Relaxed structures: Fm-3m LaSb(100) on Pm-3m BaSnO3(100)

4 cells of LaSb(100) on 5 of BaSnO3(100), with [01-1] along [012]; the film is strained by −0.3% and −0.3% in the plane and +0.3% along its normal. The learned potential PET-MAD placed the film on the substrate, for up to three pairs of terminations. DFT then relaxed up to 6 Å on each side of the interface, with the rest of the substrate held and the rest of the film rigid, and the same atoms of each slab alone.

The interface (25 Ba, 16 La, 75 O, 16 Sb and 25 Sn atoms), relaxed in r2SCAN+rVV10:
157
Lattice="4.1233 8.2465 0 -8.2465 4.1233 0 0 0 44.8" pbc="T T F"
O -2.065 2.06 6.734
O -6.188 6.183 6.734
O -2.065 6.183 6.734
O 2.059 6.183 6.734
O -2.065 10.307 6.734
Ba -8.245 4.122 6.859
Ba -4.122 4.122 6.859
Ba 0.001 4.122 6.859
Ba -4.122 8.245 6.859
Ba 0.001 8.245 6.859
Sn -2.063 2.059 8.773
O 0 2.06 8.795
O -6.184 4.122 8.795
O -2.061 4.122 8.795
Sn -6.186 6.183 8.773
O -4.123 6.183 8.795
Sn -2.063 6.183 8.773
O 0 6.183 8.795
Sn 2.061 6.183 8.773
O -6.184 8.245 8.795
O -2.061 8.245 8.795
O 2.062 8.245 8.795
O -4.123 10.307 8.795
Sn -2.063 10.306 8.773
O 0 10.307 8.795
O -2.063 2.062 10.844
O -6.186 6.185 10.844
O -2.063 6.185 10.844
O 2.061 6.185 10.844
O -2.063 10.309 10.844
Ba -4.126 4.12 10.873
Ba -0.003 4.12 10.873
Ba -4.126 8.244 10.873
Ba -0.002 8.244 10.873
Ba 4.121 8.244 10.873
O -4.123 2.062 12.907
Sn -2.062 2.062 12.907
O 0 2.062 12.907
O -6.185 4.123 12.907
O -2.062 4.123 12.907
O 2.062 4.123 12.907
Sn -6.185 6.185 12.907
O -4.123 6.185 12.907
Sn -2.062 6.185 12.907
O 0 6.185 12.907
Sn 2.062 6.185 12.907
O -2.062 8.247 12.907
O 2.062 8.246 12.907
O -4.123 10.308 12.907
Sn -2.062 10.308 12.907
Ba 0 0 14.969
O -2.062 2.062 14.969
Ba -4.123 4.123 14.969
Ba 0 4.123 14.969
O -6.185 6.185 14.969
O -2.062 6.185 14.969
O 2.062 6.185 14.969
Ba -4.123 8.246 14.969
Ba 0 8.246 14.969
O -2.062 10.308 14.969
O -4.123 2.062 17.031
Sn -2.062 2.062 17.031
O 0 2.062 17.031
O -6.185 4.123 17.031
O -2.062 4.123 17.031
O 2.062 4.123 17.031
Sn -6.185 6.185 17.031
O -4.123 6.185 17.031
Sn -2.062 6.185 17.031
O 0 6.185 17.031
Sn 2.062 6.185 17.031
O -2.062 8.247 17.031
O 2.062 8.246 17.031
O -4.123 10.308 17.031
Sn -2.062 10.308 17.031
Ba 0 0 19.092
O -2.062 2.062 19.092
Ba -4.123 4.123 19.092
Ba 0 4.123 19.092
O -6.185 6.185 19.092
O -2.062 6.185 19.092
O 2.062 6.185 19.092
Ba -4.123 8.246 19.092
Ba 0 8.246 19.092
O -2.062 10.308 19.092
Sn -2.061 2.062 21.1
O 0.014 2.071 21.133
O -2.07 4.137 21.134
O 2.071 8.232 21.134
O -0.013 10.299 21.135
O -6.184 4.123 21.156
Sn -6.187 6.186 21.164
O -4.125 6.19 21.171
Sn -2.063 6.183 21.164
O 0.001 6.184 21.156
Sn 2.064 6.187 21.164
O -6.179 8.248 21.171
O -2.066 8.244 21.171
O -4.121 10.303 21.171
Sn -2.059 10.307 21.164
O -2.057 2.06 23.06
Ba -4.15 4.146 23.202
Ba 0.023 4.15 23.202
Ba -4.122 8.246 23.216
Ba -0.021 8.218 23.201
Ba -4.095 12.348 23.202
O -6.168 6.143 23.269
O -2.019 6.203 23.268
O 2.021 6.167 23.268
O -2.08 10.35 23.267
O -4.071 2.063 24.984
Sn -2.061 2.061 25.025
O -0.052 2.06 24.993
O -2.06 4.071 24.987
O 2.061 8.298 24.991
O -4.237 6.358 25.344
O -2.233 8.13 25.344
O -6.009 8.362 25.345
O -4.005 10.133 25.344
Sn -2.127 6.054 25.351
Sn -6.314 6.252 25.352
Sn 2.131 6.314 25.351
Sn -1.93 10.24 25.35
O -6.182 4.122 25.694
O 0.002 6.183 25.694
La -4.119 8.245 27.03
La -6.176 4.12 28.077
La 0.006 6.182 28.077
Sb 1.075 2.995 28.157
Sb -2.991 5.187 28.155
Sb 3.004 7.176 28.156
Sb -1.059 9.37 28.153
La -2.052 2.058 28.414
La 1.109 3.092 31.428
Sb -6.175 4.119 31.443
La -3.087 5.217 31.428
Sb 0.01 6.18 31.443
La 3.108 7.144 31.427
Sb -4.113 8.242 31.448
La -1.087 9.268 31.427
Sb -2.051 2.057 31.477
La -2.047 2.057 34.718
Sb 1.037 3.088 34.69
La -6.17 4.118 34.718
Sb -3.086 5.149 34.69
La 0.015 6.18 34.718
Sb 3.099 7.211 34.69
La -4.108 8.241 34.718
Sb -1.025 9.273 34.69
La 1.042 3.09 37.847
La -3.081 5.152 37.847
La 3.104 7.214 37.847
La -1.019 9.275 37.847
Sb -2.053 2.059 38.012
Sb -6.176 4.121 38.012
Sb 0.009 6.183 38.012
Sb -4.115 8.244 38.012

The strained slab of Fm-3m LaSb(100) alone (16 La and 16 Sb atoms), relaxed in r2SCAN+rVV10:
32
Lattice="4.1233 8.2465 0 -8.2465 4.1233 0 0 0 23.04" pbc="T T F"
Sb 1.051 3.083 6.583
Sb -3.073 5.145 6.583
Sb 3.112 7.207 6.583
Sb -1.011 9.268 6.583
La -2.041 2.052 6.705
La -6.165 4.114 6.705
La 0.02 6.175 6.705
La -4.103 8.237 6.705
Sb -2.042 2.048 9.898
La 1.052 3.079 9.86
Sb -6.165 4.11 9.898
La -3.072 5.14 9.86
Sb 0.02 6.171 9.898
La 3.113 7.202 9.86
Sb -4.103 8.233 9.898
La -1.01 9.263 9.86
Sb 1.048 3.071 13.134
Sb -3.075 5.133 13.134
Sb 3.11 7.195 13.134
Sb -1.014 9.256 13.134
La -2.036 2.04 13.162
La -6.159 4.102 13.162
La 0.026 6.163 13.162
La -4.097 8.225 13.162
La 1.053 3.074 16.292
La -3.07 5.136 16.292
La 3.115 7.197 16.292
La -1.008 9.259 16.292
Sb -2.042 2.043 16.456
Sb -6.165 4.105 16.456
Sb 0.019 6.166 16.456
Sb -4.104 8.228 16.456

The interface (25 Ba, 16 La, 75 O, 16 Sb and 25 Sn atoms), relaxed in r2SCAN+rVV10:
157
Lattice="4.1233 8.2465 0 -8.2465 4.1233 0 0 0 46.08" pbc="T T F"
Sn -2.063 2.06 7.088
O -0.001 2.059 7.07
O -6.182 4.122 7.07
O -2.059 4.122 7.07
Sn -6.187 6.184 7.088
O -4.124 6.182 7.07
Sn -2.063 6.184 7.088
O -0.001 6.182 7.07
Sn 2.06 6.184 7.088
O -6.182 8.245 7.07
O -2.059 8.245 7.07
O 2.064 8.245 7.07
O -4.124 10.306 7.07
Sn -2.063 10.307 7.088
O -0.001 10.306 7.07
O -2.062 2.061 9.114
Ba -4.125 4.12 9.061
Ba -0.002 4.12 9.061
O -6.185 6.184 9.114
O -2.062 6.184 9.114
O 2.062 6.184 9.114
Ba -4.125 8.243 9.061
Ba -0.002 8.243 9.061
Ba 4.122 8.243 9.061
O -2.062 10.307 9.114
O -4.123 2.061 11.17
Sn -2.061 2.06 11.176
O 0.001 2.061 11.17
O -6.183 4.122 11.171
O -2.059 4.122 11.171
Sn -6.184 6.183 11.176
O -4.123 6.184 11.17
Sn -2.061 6.183 11.176
O 0.001 6.184 11.17
Sn 2.062 6.183 11.176
O -6.183 8.245 11.171
O -2.059 8.245 11.171
O 2.064 8.245 11.171
O -4.122 10.308 11.17
Sn -2.061 10.306 11.176
Ba 0 0 13.231
O -2.062 2.062 13.231
Ba -4.123 4.123 13.231
Ba 0 4.123 13.231
O -6.185 6.185 13.231
O -2.062 6.185 13.231
O 2.062 6.185 13.231
Ba -4.123 8.246 13.231
Ba 0 8.246 13.231
O -2.062 10.308 13.231
O -4.123 2.062 15.292
Sn -2.062 2.062 15.292
O 0 2.062 15.292
O -6.185 4.123 15.292
O -2.062 4.123 15.292
O 2.062 4.123 15.292
Sn -6.185 6.185 15.292
O -4.123 6.185 15.292
Sn -2.062 6.185 15.292
O 0 6.185 15.292
Sn 2.062 6.185 15.292
O -2.062 8.247 15.292
O 2.062 8.246 15.292
O -4.123 10.308 15.292
Sn -2.062 10.308 15.292
Ba 0 0 17.354
O -2.062 2.062 17.354
Ba -4.123 4.123 17.354
Ba 0 4.123 17.354
O -6.185 6.185 17.354
O -2.062 6.185 17.354
O 2.062 6.185 17.354
Ba -4.123 8.246 17.354
Ba 0 8.246 17.354
O -2.062 10.308 17.354
O -4.123 2.062 19.416
Sn -2.062 2.062 19.416
O 0 2.062 19.416
O -6.185 4.123 19.416
O -2.062 4.123 19.416
O 2.062 4.123 19.416
Sn -6.185 6.185 19.416
O -4.123 6.185 19.416
Sn -2.062 6.185 19.416
O 0 6.185 19.416
Sn 2.062 6.185 19.416
O -2.062 8.247 19.416
O 2.062 8.246 19.416
O -4.123 10.308 19.416
Sn -2.062 10.308 19.416
O -2.014 2.057 21.494
Ba -4.098 4.087 21.463
Ba -0.02 4.135 21.457
O 2.074 6.132 21.484
O -6.185 6.202 21.459
O -2.127 6.162 21.475
Ba 0.014 8.246 21.484
Ba 4.091 8.222 21.466
Ba -4.106 8.258 21.453
O -2.056 10.343 21.472
O 0.023 6.155 23.426
O -2.082 8.22 23.44
O -2.057 4.116 23.475
Sn -6.189 6.151 23.46
Sn -2.043 6.168 23.539
O 2.065 8.263 23.521
O -4.139 10.278 23.459
Sn -2.077 10.291 23.533
O -0.005 10.293 23.515
Sn -2.049 2.071 23.599
O -6.191 4.143 23.584
Sn 2.064 6.169 23.569
O 0.053 2.059 23.687
O -4.176 6.153 23.697
O -6.16 8.152 23.724
O -1.942 6.215 25.532
Ba -3.982 8.202 25.546
Ba 0.007 8.311 25.527
O -2.134 10.197 25.525
O -2.108 2.142 25.633
Ba -4.136 4.043 25.575
Ba -0.017 4.239 25.58
O 2.032 6.198 25.569
Ba 4.052 8.15 25.584
O -6.217 5.544 26.515
La -6.212 5.307 28.643
Sb -3.083 6.218 28.992
Sb -1.046 10.286 28.962
Sb 0.974 4.214 29.101
Sb 3.029 8.22 29.09
La -2.105 3.033 29.155
La -4.14 9.317 29.334
La -0.048 7.217 29.361
La -3.16 6.144 32.349
La -1.06 10.334 32.348
Sb -2.095 3.074 32.367
La 1 4.068 32.376
Sb -6.214 5.138 32.388
La 3.094 8.252 32.376
Sb -4.148 9.26 32.439
Sb -0.037 7.2 32.472
Sb 0.996 4.104 35.646
Sb -3.128 6.165 35.646
Sb 3.057 8.227 35.646
Sb -1.066 10.289 35.646
La -2.088 3.072 35.674
La -6.211 5.134 35.674
La -0.026 7.196 35.674
La -4.149 9.257 35.674
La 1.001 4.106 38.804
La -3.122 6.168 38.804
La 3.063 8.229 38.804
La -1.06 10.291 38.804
Sb -2.094 3.075 38.968
Sb -6.218 5.137 38.968
Sb -0.033 7.199 38.968
Sb -4.156 9.26 38.968
